Relaxed surfaces of ThSi (Cmcm)

Miller indices refer to the conventional cell with roughly a = 4.2 Å, b = 11.2 Å, c = 4.1 Å. A slab's termination, or an adsorbate's site, needn't be the most stable one. Unless it was free, the lattice is the bulk crystal's, which may come from another functional.

A (010) slab (4 Si and 4 Th atoms), relaxed in RPBE:
8
Lattice="4.1719 0 0 0 4.3242 0 0 0 24.1767" pbc="T T F"
Th 1.043 0 7.924
Si 3.129 2.162 8.502
Si 1.043 2.162 10.179
Th 3.129 0 10.855
Th 1.043 2.162 13.321
Si 3.129 0 13.998
Si 1.043 0 15.675
Th 3.129 2.162 16.253

A (010) slab with N added as an adsorbate (1 N, 8 Si and 8 Th atoms), relaxed in RPBE with the first 8 atoms held:
17
Lattice="4.1719 4.3242 0 -4.1719 4.3242 0 0 0 24.1767" pbc="T T F"
Th -3.129 4.324 6.674
Th 1.043 4.324 6.674
Si -1.043 2.162 7.252
Si -1.043 6.486 7.252
Si 1.043 2.162 8.929
Si 1.043 6.486 8.929
Th -1.043 4.324 9.605
Th 3.129 4.324 9.605
Th 1.043 2.056 12.086
Th 1.043 6.593 12.086
Si -0.94 4.324 12.66
Si 3.038 4.324 12.738
Si 1.143 4.324 14.296
Si -3.414 4.324 14.989
Th -1.132 2.376 15.127
Th -1.132 6.272 15.127
N -1.822 4.324 15.963

A (010) slab with N added as an adsorbate (1 N, 8 Si and 8 Th atoms), relaxed in RPBE with the first 8 atoms held:
17
Lattice="4.1719 4.3242 0 -4.1719 4.3242 0 0 0 24.1767" pbc="T T F"
Th -3.129 4.324 6.674
Th 1.043 4.324 6.674
Si -1.043 2.162 7.252
Si -1.043 6.486 7.252
Si 1.043 2.162 8.929
Si 1.043 6.486 8.929
Th -1.043 4.324 9.605
Th 3.129 4.324 9.605
Th 1.075 2.095 12.07
Th 1.075 6.553 12.07
Si -0.949 4.324 12.704
Si 3.043 4.324 12.715
Si 0.939 4.324 14.276
Si -2.598 4.324 14.493
Th -0.857 1.845 15.242
Th -0.857 6.804 15.242
N 3.276 4.324 16.293

A (010) slab (8 Si and 8 Th atoms), relaxed in RPBE with the first 8 atoms held:
16
Lattice="4.1719 4.3242 0 -4.1719 4.3242 0 0 0 24.1767" pbc="T T F"
Th -3.129 4.324 6.674
Th 1.043 4.324 6.674
Si -1.043 2.162 7.252
Si -1.043 6.486 7.252
Si 1.043 2.162 8.929
Si 1.043 6.486 8.929
Th -1.043 4.324 9.605
Th 3.129 4.324 9.605
Th 1.014 2.16 12.074
Th 1.014 6.488 12.074
Si -1.062 4.324 12.753
Si 3.103 4.324 12.751
Si -3.273 4.324 14.441
Si 0.903 4.324 14.445
Th -1.166 2.164 15.005
Th -1.166 6.484 15.005

A (010) slab (6 Si and 6 Th atoms), relaxed in r2SCAN:
12
Lattice="4.1401 0 0 0 4.3182 0 0 0 29.6302" pbc="T T F"
Th 1.035 0 7.936
Si 3.105 2.159 8.529
Si 1.035 2.159 10.175
Th 3.105 0 10.85
Th 1.035 2.159 13.28
Si 3.105 0 14.008
Si 1.035 0 15.622
Th 3.105 2.159 16.351
Th 1.035 0 18.78
Si 3.105 2.159 19.455
Si 1.035 2.159 21.101
Th 3.105 0 21.694

A (111) slab (10 Si and 10 Th atoms), relaxed in r2SCAN:
20
Lattice="5.8785 0 0 1.586 5.7682 0 0 0 28.165" pbc="T T F"
Si 5.621 0.468 7.872
Th 1.185 3.194 8.089
Si 4.117 2.36 8.546
Th 4.258 5.47 8.69
Si 5.806 3.588 10.743
Th 5.664 0.514 10.886
Th 2.821 2.752 11.474
Si 4.27 5.432 11.668
Si 4.248 0.831 13.608
Th 5.728 3.518 13.783
Th 2.857 5.747 14.382
Si 2.751 2.666 14.557
Si 4.315 3.833 16.497
Th 4.178 0.744 16.692
Th 1.335 2.982 17.279
Si 2.778 5.677 17.422
Th 4.327 3.795 19.475
Si 2.882 1.137 19.619
Th 5.814 0.302 20.076
Si 1.378 3.028 20.293

A (131) slab (14 Si and 14 Th atoms), relaxed in r2SCAN:
28
Lattice="5.9822 0 0 1.3067 7.0703 0 0 0 30.2803" pbc="T T F"
Th 3.841 5.85 7.961
Si 0.967 1.414 8.208
Si 6.833 6.49 8.343
Th 3.959 1.991 8.633
Th 1.025 3.911 10.041
Si 4.032 4.437 10.49
Si 5.437 6.727 10.477
Th 1.133 0.179 10.984
Th 4.097 2.062 12.409
Si 2.528 4.783 12.759
Si 1.12 2.632 12.873
Th 5.516 5.367 13.218
Th 1.231 0.163 14.744
Si 5.633 2.922 15.092
Si 4.222 0.728 15.188
Th 2.642 3.486 15.536
Th 5.646 5.353 17.062
Si 2.753 1.018 17.407
Si 2.651 5.937 17.521
Th 5.757 1.588 17.871
Th 2.739 3.47 19.296
Si 5.724 3.993 19.803
Si 7.129 6.283 19.79
Th 4.154 6.809 20.24
Th 5.895 1.658 21.648
Si 4.328 4.23 21.937
Si 2.905 2.236 22.073
Th 1.338 4.87 22.319
